Relaxed structures: P63/mmc BaAgSb(10-12) on P63/mmc MoTe2(0001)

2 cells of BaAgSb(10-12) on 11 of MoTe2(0001), with [1-210] along [5-4-10]; the film is strained by +3.6% and −4.2% in the plane and +0.6% along its normal. The learned potential PET-MAD placed the film on the substrate, for up to three pairs of terminations. DFT then relaxed up to 6 Å on each side of the interface, with the rest of the substrate held and the rest of the film rigid, and the same atoms of each slab alone.

The interface (32 Ag, 32 Ba, 44 Mo, 32 Sb and 88 Te atoms), relaxed in r2SCAN+rVV10:
228
Lattice="-1.7729 9.2123 0 -12.4104 -3.0708 0 0 0 64" pbc="T T F"
Te -10.642 -2.047 6.798
Te -12.415 1.024 6.798
Te -8.87 1.024 6.798
Te -5.324 1.024 6.798
Te -1.778 1.024 6.798
Te -10.642 4.094 6.798
Te -7.097 4.094 6.798
Te -3.551 4.094 6.798
Te -8.87 7.165 6.798
Te -5.324 7.165 6.798
Te -1.778 7.165 6.798
Mo -12.417 -1.023 8.587
Mo -8.872 -1.023 8.587
Mo -5.326 -1.023 8.587
Mo -10.644 2.048 8.587
Mo -7.099 2.048 8.587
Mo -3.553 2.048 8.587
Mo -12.417 5.119 8.587
Mo -8.872 5.119 8.587
Mo -5.326 5.119 8.587
Mo -1.78 5.119 8.587
Mo -3.553 8.19 8.587
Te -10.643 -2.047 10.381
Te -12.416 1.024 10.381
Te -8.87 1.023 10.381
Te -5.325 1.024 10.381
Te -1.779 1.024 10.381
Te -10.643 4.094 10.381
Te -7.098 4.094 10.381
Te -3.552 4.094 10.381
Te -8.87 7.165 10.381
Te -5.325 7.165 10.381
Te -1.779 7.165 10.381
Te -12.41 -1.024 13.859
Te -8.865 -1.024 13.859
Te -5.319 -1.024 13.859
Te -10.637 2.047 13.859
Te -7.092 2.047 13.859
Te -3.546 2.047 13.859
Te -12.41 5.118 13.859
Te -8.865 5.118 13.859
Te -5.319 5.118 13.859
Te -1.773 5.118 13.859
Te -3.546 8.189 13.859
Mo -10.637 -2.047 15.654
Mo -12.41 1.024 15.654
Mo -8.865 1.024 15.654
Mo -5.319 1.024 15.654
Mo -1.773 1.024 15.654
Mo -10.637 4.094 15.654
Mo -7.092 4.094 15.654
Mo -3.546 4.094 15.654
Mo -8.865 7.165 15.654
Mo -5.319 7.165 15.654
Mo -1.773 7.165 15.654
Te -12.41 -1.024 17.45
Te -8.865 -1.024 17.45
Te -5.319 -1.024 17.45
Te -10.637 2.047 17.45
Te -7.092 2.047 17.45
Te -3.546 2.047 17.45
Te -12.41 5.118 17.45
Te -8.865 5.118 17.45
Te -5.319 5.118 17.45
Te -1.773 5.118 17.45
Te -3.546 8.189 17.45
Te -10.637 -2.047 20.979
Te -12.41 1.024 20.979
Te -8.865 1.024 20.979
Te -5.319 1.024 20.979
Te -1.773 1.024 20.979
Te -10.637 4.094 20.979
Te -7.092 4.094 20.979
Te -3.546 4.094 20.979
Te -8.865 7.165 20.979
Te -5.319 7.165 20.979
Te -1.773 7.165 20.979
Mo -12.41 -1.024 22.774
Mo -8.865 -1.024 22.774
Mo -5.319 -1.024 22.774
Mo -10.637 2.047 22.774
Mo -7.092 2.047 22.774
Mo -3.546 2.047 22.774
Mo -12.41 5.118 22.774
Mo -8.865 5.118 22.774
Mo -5.319 5.118 22.774
Mo -1.773 5.118 22.774
Mo -3.546 8.189 22.774
Te -10.637 -2.047 24.57
Te -12.41 1.024 24.57
Te -8.865 1.024 24.57
Te -5.319 1.024 24.57
Te -1.773 1.024 24.57
Te -10.637 4.094 24.57
Te -7.092 4.094 24.57
Te -3.546 4.094 24.57
Te -8.865 7.165 24.57
Te -5.319 7.165 24.57
Te -1.773 7.165 24.57
Te -12.404 -1.058 28.046
Te -8.856 -1.039 28.039
Te -10.622 2.033 28.049
Te -1.771 5.098 28.029
Te -5.306 -1.018 28.073
Te -7.064 2.031 28.066
Te -3.548 2.042 28.061
Te -12.392 5.108 28.053
Te -8.865 5.096 28.058
Te -5.332 5.108 28.054
Te -3.552 8.166 28.052
Mo -12.403 0.996 29.817
Mo -8.844 0.999 29.835
Mo -1.778 1.004 29.844
Mo -7.101 4.072 29.849
Mo -3.548 4.105 29.838
Mo -1.757 7.139 29.815
Mo -8.868 7.15 29.833
Mo -10.616 -2.055 29.854
Mo -5.297 1.026 29.889
Mo -10.635 4.072 29.862
Mo -5.322 7.145 29.865
Te -12.41 -1.049 31.627
Te -8.84 -1.03 31.637
Te -10.628 1.994 31.611
Te -12.41 5.108 31.634
Te -5.323 5.098 31.643
Te -1.755 5.1 31.635
Te -3.535 8.175 31.632
Te -5.315 -1.044 31.657
Te -7.096 2.023 31.675
Te -3.513 2.065 31.663
Te -8.882 5.122 31.654
Ag -11.038 5.539 34.294
Ag -10.247 0.966 34.385
Sb -3.219 0.278 34.625
Sb -3.974 4.915 34.772
Ba -1.124 3.135 34.898
Ba -1.982 7.757 34.863
Ba -6.78 -0.526 34.965
Ba -7.594 4.072 34.968
Sb -10.255 -1.481 35.486
Ag -4.625 2.391 35.58
Sb -11.1 3.184 35.596
Ag -5.509 6.994 35.569
Ag -12.21 -1.978 37.455
Sb -6.54 1.89 37.535
Ag -13.14 2.624 37.466
Sb -7.432 6.503 37.519
Ba -3.391 0.256 38.111
Ba -10.056 1.013 38.072
Ba -10.936 5.639 38.086
Ba -4.287 4.864 38.16
Ag -7.012 -0.607 38.6
Sb -1.149 3.201 38.593
Ag -7.912 4 38.585
Sb -2.045 7.824 38.591
Sb -8.783 -1.071 40.682
Ag -3.007 2.756 40.669
Sb -9.669 3.535 40.682
Ag -3.893 7.362 40.669
Ba -12.357 -1.951 41.206
Ba -6.595 1.887 41.206
Ba -13.244 2.655 41.206
Ba -7.482 6.494 41.206
Sb -3.519 0.244 41.733
Ag -10.188 1.022 41.744
Sb -4.406 4.851 41.733
Ag -11.074 5.628 41.744
Ag -5.378 -0.244 43.788
Sb -12.041 0.535 43.801
Ag -6.265 4.362 43.788
Sb -12.927 5.141 43.801
Ba -8.967 -1.112 44.325
Ba -3.205 2.726 44.326
Ba -9.853 3.494 44.325
Ba -4.091 7.332 44.326
Ag -12.559 -1.978 44.864
Sb -6.777 1.851 44.852
Ag -13.446 2.628 44.864
Sb -7.664 6.457 44.852
Sb -2.002 0.607 46.921
Ag -8.636 1.363 46.907
Sb -2.889 5.213 46.921
Ag -9.523 5.969 46.907
Ba -5.576 -0.273 47.445
Ba -12.225 0.495 47.444
Ba -6.463 4.333 47.445
Ba -13.111 5.101 47.444
Sb -9.149 -1.149 47.972
Ag -3.407 2.7 47.983
Sb -10.035 3.458 47.972
Ag -4.293 7.306 47.983
Ag -11.008 -1.637 50.027
Sb -5.26 2.213 50.04
Ag -11.894 2.969 50.027
Sb -6.146 6.819 50.04
Ba -2.186 0.566 50.564
Ba -8.834 1.333 50.565
Ba -3.072 5.172 50.564
Ba -9.721 5.94 50.565
Ag -5.779 -0.3 51.102
Sb -12.407 0.458 51.091
Ag -6.665 4.306 51.102
Sb -13.293 5.064 51.091
Ag -1.811 3.064 53.129
Ag -2.698 7.671 53.129
Sb -7.643 -0.764 53.173
Sb -8.53 3.842 53.173
Ba -11.15 -1.644 53.631
Ba -12.037 2.962 53.631
Ba -5.421 2.186 53.687
Ba -6.308 6.792 53.687
Sb -2.259 0.574 54.235
Sb -3.145 5.18 54.235
Ag -9 1.347 54.285
Ag -9.887 5.953 54.285
Ag -4.214 0.042 56.217
Ag -5.101 4.648 56.217
Sb -10.845 0.868 56.377
Sb -11.731 5.474 56.377
Ba -2.164 2.994 56.736
Ba -3.051 7.6 56.736
Ba -7.639 -0.717 56.9
Ba -8.526 3.889 56.9
Ag -11.365 -1.629 57.002
Ag -12.251 2.977 57.002
Sb -5.603 2.147 57.228
Sb -6.489 6.753 57.228

The strained slab of P63/mmc BaAgSb(10-12) alone (32 Ag, 32 Ba and 32 Sb atoms), relaxed in r2SCAN+rVV10:
96
Lattice="-1.7729 9.2123 0 -12.4104 -3.0708 0 0 0 35.84" pbc="T T F"
Sb -3.191 0.288 6.581
Sb -4.077 4.894 6.58
Ag -9.948 0.963 6.702
Ag -10.833 5.569 6.703
Ba -1.197 3.129 6.888
Ba -2.083 7.735 6.888
Ba -6.634 -0.526 7.107
Ba -7.521 4.08 7.106
Sb -10.324 -1.505 7.442
Sb -11.21 3.102 7.442
Ag -4.591 2.391 7.574
Ag -5.478 6.997 7.574
Ag -12.213 -1.984 9.505
Ag -13.099 2.622 9.505
Sb -6.533 1.885 9.583
Sb -7.419 6.491 9.583
Ba -3.376 0.253 10.102
Ba -4.262 4.859 10.101
Ba -10.053 1.014 10.164
Ba -10.939 5.62 10.164
Sb -1.137 3.203 10.621
Sb -2.024 7.809 10.621
Ag -6.997 -0.613 10.665
Ag -7.884 3.994 10.665
Sb -8.796 -1.088 12.714
Ag -3.02 2.74 12.701
Sb -9.682 3.519 12.714
Ag -3.906 7.346 12.701
Ba -12.37 -1.967 13.239
Ba -6.608 1.871 13.238
Ba -13.256 2.639 13.239
Ba -7.495 6.478 13.238
Sb -3.532 0.228 13.765
Ag -10.201 1.006 13.776
Sb -4.418 4.834 13.765
Ag -11.087 5.612 13.776
Ag -5.391 -0.26 15.82
Sb -12.054 0.519 15.833
Ag -6.278 4.346 15.82
Sb -12.94 5.125 15.833
Ba -8.98 -1.128 16.357
Ba -3.218 2.71 16.358
Ba -9.866 3.478 16.357
Ba -4.104 7.316 16.358
Ag -12.572 -1.994 16.896
Sb -6.79 1.835 16.884
Ag -13.459 2.612 16.896
Sb -7.676 6.441 16.884
Ag -8.649 1.347 18.939
Ag -9.536 5.953 18.939
Sb -2.015 0.59 18.953
Sb -2.901 5.197 18.953
Ba -5.589 -0.289 19.477
Ba -12.238 0.478 19.476
Ba -6.476 4.317 19.477
Ba -13.124 5.085 19.476
Sb -9.161 -1.165 20.004
Ag -3.42 2.684 20.015
Sb -10.048 3.441 20.004
Ag -4.306 7.29 20.015
Ag -11.021 -1.653 22.059
Sb -5.273 2.197 22.072
Ag -11.907 2.953 22.059
Sb -6.159 6.803 22.072
Ba -2.199 0.55 22.596
Ba -8.847 1.317 22.596
Ba -3.085 5.156 22.596
Ba -9.733 5.923 22.596
Ag -5.791 -0.316 23.134
Sb -12.419 0.442 23.123
Ag -6.678 4.29 23.134
Sb -13.306 5.048 23.123
Sb -7.656 -0.78 25.206
Ag -1.824 3.048 25.161
Sb -8.543 3.826 25.206
Ag -2.711 7.655 25.161
Ba -11.163 -1.66 25.663
Ba -5.434 2.169 25.719
Ba -12.05 2.946 25.663
Ba -6.321 6.776 25.719
Sb -2.271 0.558 26.267
Ag -9.013 1.331 26.317
Sb -3.158 5.164 26.267
Ag -9.899 5.937 26.317
Ag -4.227 0.026 28.249
Ag -5.114 4.632 28.249
Sb -10.857 0.852 28.409
Sb -11.744 5.458 28.409
Ba -2.177 2.978 28.768
Ba -3.063 7.584 28.768
Ba -7.652 -0.733 28.932
Ba -8.539 3.873 28.932
Ag -11.378 -1.646 29.034
Ag -12.264 2.961 29.034
Sb -5.615 2.131 29.26
Sb -6.502 6.737 29.26
